Relaxed point defects in CaPtO3 (Cmcm)

Each is one defect in a periodic cell, named by the atoms that it adds and removes. Nearby atoms may have rearranged, and its site needn't be the most stable one. Unless it was free, the lattice is the bulk crystal's, which may come from another functional.

One Ca vacancy (Ca31O96Pt32, charge -2), loosely relaxed in r2SCAN:
159
Lattice="-12.5664 0 0 -6.2832 -9.8912 7.3502 -6.2832 9.8912 7.3502" pbc="T T T"
Ca -14.135 -2.458 1.838
Ca -10.997 -2.458 1.838
Ca -7.853 -2.472 1.838
Ca -4.714 -2.472 1.838
O -12.566 -0.809 1.838
O -9.419 -0.821 1.838
O -6.283 -0.817 1.838
O -3.146 -0.821 1.838
Ca -6.284 2.467 1.837
O -12.567 -3.668 3.326
O -9.429 -3.671 3.323
O -6.284 -3.678 3.315
O -3.139 -3.671 3.323
O -7.859 1.276 3.331
O -4.707 1.276 3.331
O -14.16 1.244 3.365
O -10.973 1.244 3.365
Pt -14.137 -4.939 3.679
Pt -10.997 -4.939 3.679
Pt -12.567 0.023 3.662
Pt -9.42 -0.004 3.684
Pt -6.284 0.005 3.677
Pt -3.147 -0.004 3.683
O -14.139 -1.274 4.022
O -10.995 -1.274 4.022
O -7.834 -1.289 4.024
O -4.733 -1.289 4.023
O -15.686 3.707 4.018
O -9.447 3.707 4.018
O -6.283 3.678 4.011
O -12.566 3.78 4.111
Ca -14.145 -7.397 5.54
Ca -10.99 -7.396 5.54
O -14.131 -4.11 5.516
O -11.004 -4.11 5.517
O -7.864 -4.099 5.493
O -4.704 -4.1 5.493
Ca -15.707 -2.451 5.507
Ca -9.427 -2.451 5.507
Ca -6.283 -2.455 5.497
Ca -12.567 -2.439 5.501
O -15.711 0.835 5.515
O -12.567 0.842 5.511
O -9.424 0.836 5.516
O -6.284 0.838 5.512
Ca -14.124 2.506 5.463
Ca -11.009 2.506 5.462
Ca -7.861 2.495 5.485
Ca -4.706 2.495 5.485
O -14.148 5.791 5.533
O -10.987 5.792 5.533
O -7.848 5.781 5.509
O -4.72 5.781 5.509
Ca -12.567 7.436 5.529
Ca -17.293 -7.386 5.563
Ca -7.842 -7.385 5.563
O -6.284 -6.112 6.915
O -15.731 -6.184 7.008
O -12.567 -6.214 7.014
O -9.403 -6.184 7.008
O -17.276 -1.252 7.002
O -7.857 -1.252 7.002
O -14.135 -1.25 7.001
O -10.998 -1.25 7.001
O -15.711 3.68 6.996
O -12.566 3.675 7.021
O -9.422 3.68 6.997
O -6.284 3.679 6.994
O -17.278 8.617 7.005
O -14.118 8.601 7.004
O -11.016 8.602 7.004
O -7.856 8.617 7.004
Pt -12.567 -9.886 7.349
Pt -12.566 0.024 7.347
Pt -6.283 0.014 7.348
Pt -17.28 4.952 7.346
Pt -7.853 4.952 7.346
Pt -18.85 -9.867 7.364
Pt -17.295 -4.894 7.357
Pt -14.144 -4.938 7.362
Pt -10.989 -4.938 7.362
Pt -7.839 -4.894 7.356
Pt -15.706 0.021 7.35
Pt -9.426 0.021 7.351
Pt -14.138 4.948 7.357
Pt -10.995 4.949 7.357
O -17.257 -8.647 7.661
O -14.142 -8.615 7.694
O -10.991 -8.615 7.693
O -7.877 -8.647 7.661
O -12.567 -3.669 7.71
O -18.85 -3.606 7.687
O -15.69 -3.64 7.709
O -9.443 -3.64 7.709
O -17.28 1.289 7.695
O -14.138 1.293 7.692
O -10.994 1.293 7.692
O -7.852 1.289 7.696
O -18.85 6.223 7.7
O -15.712 6.22 7.703
O -12.567 6.213 7.712
O -9.421 6.22 7.703
Ca -15.971 -7.397 9.188
Ca -9.162 -7.396 9.188
O -14.183 -5.785 9.188
O -10.949 -5.784 9.188
O -20.352 -5.672 9.188
O -17.345 -5.671 9.189
Ca -17.275 -2.472 9.188
Ca -14.136 -2.467 9.188
Ca -10.996 -2.467 9.188
Ca -7.857 -2.472 9.188
O -18.849 -0.807 9.188
O -15.706 -0.806 9.188
O -12.565 -0.802 9.188
O -9.425 -0.806 9.188
Ca -18.85 2.474 9.188
Ca -15.709 2.471 9.188
Ca -12.566 2.47 9.188
Ca -9.424 2.471 9.188
O -20.418 4.128 9.188
O -17.28 4.128 9.188
O -14.143 4.111 9.188
O -10.989 4.111 9.189
O -12.566 -3.669 10.666
O -18.849 -3.606 10.689
O -15.69 -3.639 10.667
O -9.443 -3.64 10.667
O -20.419 1.288 10.679
O -17.281 1.288 10.679
O -14.138 1.293 10.684
O -10.995 1.293 10.684
Pt -20.405 -4.894 11.019
Pt -17.294 -4.894 11.02
Pt -14.144 -4.938 11.013
Pt -10.988 -4.937 11.013
Pt -18.85 0.014 11.028
Pt -15.707 0.02 11.026
Pt -12.566 0.023 11.029
Pt -9.427 0.02 11.026
Pt -14.138 4.948 11.02
Pt -10.996 4.949 11.02
O -20.424 -1.252 11.374
O -17.276 -1.252 11.374
O -14.135 -1.25 11.375
O -10.998 -1.25 11.376
O -21.989 3.68 11.379
O -18.85 3.679 11.381
O -15.712 3.68 11.379
O -12.567 3.675 11.356
Ca -21.993 -2.452 12.87
Ca -15.707 -2.451 12.87
Ca -12.567 -2.439 12.875
O -21.991 0.835 12.861
O -18.852 0.838 12.863
O -15.712 0.835 12.86
O -12.568 0.842 12.865
Pt -21.986 -0.004 14.693
Pt -15.714 -0.004 14.692

Ca in place of one Pt atom (Ca33O96Pt31, charge -2), relaxed in r2SCAN:
160
Lattice="-12.5664 0 0 -6.2832 -9.8912 7.3502 -6.2832 9.8912 7.3502" pbc="T T T"
Pt -9.417 0 0
Pt -6.283 0 0
Pt -3.148 0 0
Ca 0.001 0.001 0.001
O -9.4 -0.811 1.847
O -6.281 -0.824 1.839
O -3.163 -0.811 1.847
Ca -12.565 2.44 1.814
O -12.565 -0.878 1.987
O -12.566 -3.681 3.327
O -9.425 -3.674 3.326
O -6.283 -3.672 3.324
O -3.14 -3.674 3.326
O -7.848 1.279 3.328
O -4.717 1.279 3.327
O -14.124 1.253 3.358
O -11.007 1.253 3.359
Pt -14.135 -4.944 3.673
Pt -10.997 -4.944 3.673
Pt -7.852 -4.947 3.677
Pt -4.714 -4.947 3.677
Pt -15.71 0.004 3.683
Pt -12.566 -0.029 3.749
Pt -9.421 0.004 3.683
Pt -6.283 0.004 3.672
Pt -14.136 4.942 3.675
Pt -10.996 4.942 3.675
O -7.846 -1.271 4.024
O -4.719 -1.271 4.024
O -15.709 3.676 4.023
O -12.566 3.672 4.015
O -9.423 3.676 4.023
O -6.283 3.676 4.02
O -14.163 -1.276 4.072
O -10.968 -1.276 4.072
Ca -17.281 -7.444 5.54
Ca -14.143 -7.408 5.527
Ca -10.99 -7.408 5.527
Ca -7.853 -7.445 5.54
O -14.138 -4.105 5.504
O -10.995 -4.105 5.504
O -7.853 -4.112 5.508
O -4.714 -4.112 5.508
Ca -15.71 -2.456 5.507
Ca -12.566 -2.457 5.509
Ca -9.422 -2.456 5.507
Ca -6.283 -2.46 5.506
O -15.716 0.832 5.519
O -9.418 0.831 5.52
O -6.284 0.827 5.513
Ca -14.139 2.485 5.511
Ca -10.994 2.485 5.511
Ca -7.853 2.486 5.509
Ca -4.713 2.486 5.509
O -14.128 5.743 5.521
O -11.006 5.743 5.521
O -7.85 5.758 5.515
O -4.718 5.758 5.515
Ca -15.696 7.422 5.526
Ca -12.567 7.419 5.532
Ca -9.437 7.422 5.527
Ca -6.284 7.452 5.538
O -12.567 0.878 5.554
O -15.686 -6.17 6.99
O -12.566 -6.18 6.992
O -9.447 -6.17 6.991
O -6.283 -6.197 7.003
O -17.283 -1.272 6.999
O -14.142 -1.266 6.998
O -10.99 -1.266 6.998
O -7.85 -1.272 6.999
O -15.711 3.65 7.005
O -12.566 3.635 7.002
O -9.421 3.65 7.005
O -6.283 3.663 7
O -17.12 8.467 6.971
O -8.012 8.467 6.969
O -14.116 8.591 7.001
O -11.017 8.591 7.001
Pt -17.275 -4.933 7.347
Pt -14.134 -4.912 7.345
Pt -10.999 -4.911 7.345
Pt -7.857 -4.933 7.347
Pt -15.71 0 7.35
Pt -12.566 0 7.35
Pt -6.283 0 7.35
Pt -9.422 0 7.35
Pt -17.275 4.933 7.353
Pt -14.133 4.912 7.355
Pt -10.998 4.912 7.355
Pt -7.857 4.933 7.353
O -14.115 -8.591 7.699
O -11.016 -8.591 7.699
O -17.119 -8.466 7.731
O -8.012 -8.466 7.729
O -18.849 -3.663 7.7
O -15.711 -3.649 7.695
O -12.566 -3.635 7.698
O -9.421 -3.649 7.695
O -17.282 1.272 7.701
O -14.142 1.266 7.702
O -10.99 1.266 7.702
O -7.85 1.272 7.701
O -18.849 6.197 7.697
O -15.685 6.171 7.709
O -12.566 6.181 7.709
O -9.446 6.171 7.71
O -12.565 -0.878 9.146
Ca -15.695 -7.421 9.174
Ca -12.565 -7.419 9.168
Ca -9.436 -7.421 9.174
O -20.415 -5.758 9.185
O -17.282 -5.758 9.185
O -14.126 -5.742 9.179
O -11.004 -5.742 9.179
Ca -20.419 -2.486 9.191
Ca -17.279 -2.486 9.191
Ca -14.138 -2.485 9.19
Ca -10.993 -2.485 9.19
O -18.848 -0.827 9.187
O -15.714 -0.831 9.18
O -9.416 -0.831 9.18
Ca -18.849 2.46 9.194
Ca -15.71 2.456 9.193
Ca -12.566 2.458 9.191
Ca -9.422 2.456 9.193
O -20.418 4.112 9.192
O -17.279 4.112 9.192
O -14.137 4.105 9.196
O -10.993 4.105 9.196
Ca -17.279 7.445 9.16
Ca -14.141 7.408 9.173
Ca -10.988 7.408 9.173
Ca -7.851 7.444 9.16
O -14.164 1.276 10.628
O -10.969 1.276 10.628
O -18.849 -3.676 10.68
O -15.709 -3.676 10.677
O -12.566 -3.672 10.685
O -9.423 -3.676 10.677
O -20.413 1.271 10.676
O -17.285 1.271 10.676
Pt -14.136 -4.942 11.026
Pt -10.996 -4.942 11.026
Pt -18.849 -0.003 11.028
Pt -15.711 -0.005 11.017
Pt -12.566 0.029 10.951
Pt -9.422 -0.004 11.017
O -14.125 -1.253 11.341
O -11.008 -1.253 11.342
O -20.415 -1.278 11.373
O -17.284 -1.279 11.372
O -21.992 3.674 11.374
O -18.849 3.672 11.376
O -15.707 3.674 11.374
O -12.566 3.681 11.373
O -12.567 0.878 12.713
O -21.969 0.811 12.853
O -18.851 0.825 12.861
O -15.732 0.811 12.852
